Relaxed structures from a DFT study of gaseous BMe2(NMe3); name: dimethyl(trimethylamine)boron

They can include metastable forms and fragments. An ion may have rearranged or come apart. Learned potentials proposed many of the starting structures.

The neutral form of BMe2(NMe3) (1 B, 5 C, 15 H and 1 N atoms, doublet), relaxed in ωB97X-D3(BJ):
22
pbc="F F F"
B -0.761 0.539 0.514
C -1.585 -0.541 1.363
H -1.991 -1.379 0.755
H -2.468 -0.041 1.795
H -1.053 -0.999 2.215
C -1.558 1.366 -0.603
H -2.504 1.72 -0.162
H -1.05 2.265 -0.991
H -1.855 0.762 -1.49
C 1.42 0.974 -0.778
N 0.663 -0.083 -0.071
C 0.399 -1.201 -1.011
C 1.494 -0.578 1.05
H 2.408 0.592 -1.084
H 0.859 1.293 -1.663
H 1.531 1.83 -0.1
H 1.344 -1.594 -1.421
H -0.235 -0.837 -1.829
H -0.13 -1.999 -0.477
H 1.646 0.247 1.757
H 2.461 -0.947 0.67
H 0.966 -1.389 1.562

The cation of BMe2(NMe3) (1 B, 5 C, 15 H and 1 N atoms, charge +1, singlet), relaxed in ωB97X-D3(BJ):
22
pbc="F F F"
B -0.874 0.243 0.229
C -1.645 -0.695 1.194
H -2.633 -0.92 0.756
H -1.88 -0.109 2.103
H -1.177 -1.637 1.508
C -1.486 1.526 -0.394
H -2.512 1.7 -0.043
H -0.89 2.426 -0.169
H -1.516 1.457 -1.496
C 1.304 0.888 -0.986
N 0.607 -0.139 -0.151
C 0.531 -1.421 -0.931
C 1.401 -0.351 1.103
H 2.315 0.528 -1.219
H 0.748 1.046 -1.917
H 1.369 1.829 -0.429
H 1.547 -1.713 -1.231
H -0.084 -1.26 -1.827
H 0.086 -2.205 -0.309
H 1.402 0.579 1.687
H 2.432 -0.614 0.829
H 0.956 -1.159 1.693
